Relaxed crystal structures

SrYSi4N7 (P63mc), relaxed in r2SCAN:
{"group": "P6_3mc", "cell": {"a": 6.017, "c": 9.811}, "sites": [["Sr", "2b", "1/3", "2/3", 0], ["Y", "2b", "1/3", "2/3", 0.3697], ["Si", "2a", 0, 0, 0.4464], ["Si", "6c", 0.1738, 0.8262, 0.6792], ["N", "2a", 0, 0, 0.2557], ["N", "6c", 0.1527, 0.8473, 0.5066], ["N", "6c", 0.4882, 0.5118, 0.7311]]}

BaYSi4N7 (P63mc), relaxed in r2SCAN:
{"group": "P6_3mc", "cell": {"a": 6.059, "c": 9.87}, "sites": [["Ba", "2b", "1/3", "2/3", 0], ["Y", "2b", "1/3", "2/3", 0.3733], ["Si", "2a", 0, 0, 0.4516], ["Si", "6c", 0.1742, 0.8258, 0.6832], ["N", "2a", 0, 0, 0.2605], ["N", "6c", 0.1524, 0.8476, 0.5113], ["N", "6c", 0.4874, 0.5126, 0.7355]]}

Y2Si3O3N4 (P-421m), relaxed in r2SCAN:
{"group": "P-42_1m", "cell": {"a": 7.592, "c": 4.902}, "sites": [["Y", "4e", 0.3298, 0.1702, 0.5036], ["Si", "2a", 0, 0, 0], ["Si", "4e", 0.1449, 0.3551, 0.9451], ["O", "2c", 0.5, 0, 0.1835], ["O", "4e", 0.1311, 0.3689, 0.2782], ["N", "8f", 0.0767, 0.1677, 0.7929]]}

Li2YSiN3 (C2/m), relaxed in r2SCAN:
{"group": "C2/m", "cell": {"a": 6.631, "b": 9.352, "c": 5.546, "beta": 80.54}, "sites": [["Y", "4h", 0, 0.2012, 0.5], ["Si", "4i", 0.8431, 0, 0.1525], ["Li", "8j", 0.815, 0.3421, 0.1002], ["N", "8j", 0.7299, 0.1582, 0.2566], ["N", "4i", 0.1075, 0, 0.1841]]}

Y2Si4CN6 (P63), relaxed in r2SCAN:
{"group": "P6_3", "cell": {"a": 5.916, "c": 10.09}, "sites": [["Y", "2b", "1/3", "2/3", 0], ["Y", "2b", "1/3", "2/3", 0.3331], ["Si", "2a", 0, 0, 0.4], ["Si", "6c", 0.1469, 0.8109, 0.6364], ["C", "2a", 0, 0, 0.2136], ["N", "6c", 0.0106, 0.4849, 0.6781], ["N", "6c", 0.0656, 0.767, 0.4662]]}

CaYSi4N7 (P63), relaxed in r2SCAN:
{"group": "P6_3", "cell": {"a": 5.954, "c": 9.841}, "sites": [["Ca", "2b", "1/3", "2/3", 0], ["Y", "2b", "1/3", "2/3", 0.3502], ["Si", "2a", 0, 0, 0.4228], ["Si", "6c", 0.1573, 0.8115, 0.6557], ["N", "2a", 0, 0, 0.2326], ["N", "6c", 0.0177, 0.4931, 0.7045], ["N", "6c", 0.0955, 0.7938, 0.4844]]}

NaYSi2N4 (I-4), relaxed in r2SCAN:
{"group": "I-4", "cell": {"a": 5.137, "c": 7.008}, "sites": [["Si", "2a", 0, 0, 0], ["Si", "2c", 0, 0.5, 0.25], ["Y", "2b", 0, 0, 0.5], ["Na", "2d", 0, 0.5, 0.75], ["N", "8g", 0.154, 0.2493, 0.1276]]}

YMgSi4N7 (P63), relaxed in PBEsol:
{"group": "P6_3", "cell": {"a": 5.807, "c": 9.953}, "sites": [["Mg", "2b", "1/3", "2/3", 0], ["Y", "2b", "1/3", "2/3", 0.3142], ["Si", "2a", 0, 0, 0.3787], ["Si", "6c", 0.1409, 0.7995, 0.6108], ["N", "2a", 0, 0, 0.1898], ["N", "6c", 0.0059, 0.4723, 0.657], ["N", "6c", 0.0393, 0.7461, 0.4425]]}

KYSiS4 (P21), relaxed in r2SCAN:
{"group": "P2_1", "cell": {"a": 6.371, "b": 6.637, "c": 8.424, "beta": 96.84}, "sites": [["K", "2a", 0.7459, 0.25, 0.0766], ["Y", "2a", 0.2999, 0.2648, 0.5461], ["Si", "2a", 0.181, 0.7266, 0.3254], ["S", "2a", 0.3997, 0.4967, 0.2812], ["S", "2a", 0.3636, -0.0083, 0.3008], ["S", "2a", 0.1159, 0.6697, 0.5624], ["S", "2a", 0.8941, 0.729, 0.1745]]}
